Relaxed crystal structures

CuMg2AlTe4 (I-4), relaxed in r2SCAN:
{"group": "I-4", "cell": {"a": 6.274, "c": 12.384}, "sites": [["Mg", "2a", 0, 0, 0], ["Mg", "2c", 0, 0.5, 0.25], ["Cu", "2b", 0, 0, 0.5], ["Al", "2d", 0, 0.5, 0.75], ["Te", "8g", 0.2746, 0.2514, 0.123]]}

MgZn2Se3 (Imm2), relaxed in r2SCAN:
{"group": "Imm2", "cell": {"a": 4.065, "b": 12.223, "c": 5.77}, "sites": [["Mg", "2a", 0, 0, 0], ["Zn", "4d", 0, 0.3315, -0.0011], ["Se", "2b", 0, 0.5, 0.7667], ["Se", "4d", 0, 0.1716, 0.7413]]}

CuMg2GaS4 (I-4), relaxed in r2SCAN:
{"group": "I-4", "cell": {"a": 5.486, "c": 10.94}, "sites": [["Mg", "2a", 0, 0, 0], ["Mg", "2c", 0, 0.5, 0.25], ["Cu", "2b", 0, 0, 0.5], ["Ga", "2d", 0, 0.5, 0.75], ["S", "8g", 0.2719, 0.2467, 0.1254]]}

MgZn2BeTe4 (I-4), relaxed in r2SCAN:
{"group": "I-4", "cell": {"a": 6.081, "c": 12.208}, "sites": [["Zn", "2a", 0, 0, 0], ["Zn", "2c", 0, 0.5, 0.25], ["Be", "2b", 0, 0, 0.5], ["Mg", "2d", 0, 0.5, 0.75], ["Te", "8g", 0.2548, 0.2721, 0.1162]]}

MgZn2Se3 (Cmc21), relaxed in r2SCAN:
{"group": "Cmc2_1", "cell": {"a": 12.226, "b": 7.06, "c": 6.65}, "sites": [["Mg", "4a", 0, 0.3301, 0], ["Zn", "8b", 0.1686, 0.8353, 0.0008], ["Se", "4a", 0, 0.3215, 0.3866], ["Se", "8b", 0.1727, 0.8391, 0.3711]]}

MgZn3Se4 (Pmn21), relaxed in r2SCAN:
{"group": "Pmn2_1", "cell": {"a": 8.11, "b": 7.021, "c": 6.641}, "sites": [["Mg", "2a", 0, 0.8349, 0], ["Zn", "2a", 0, 0.1718, 0.5011], ["Zn", "4b", 0.2508, 0.3351, 0.0002], ["Se", "2a", 0, 0.8371, 0.3878], ["Se", "2a", 0, 0.1793, 0.8714], ["Se", "4b", 0.243, 0.3378, 0.3707]]}
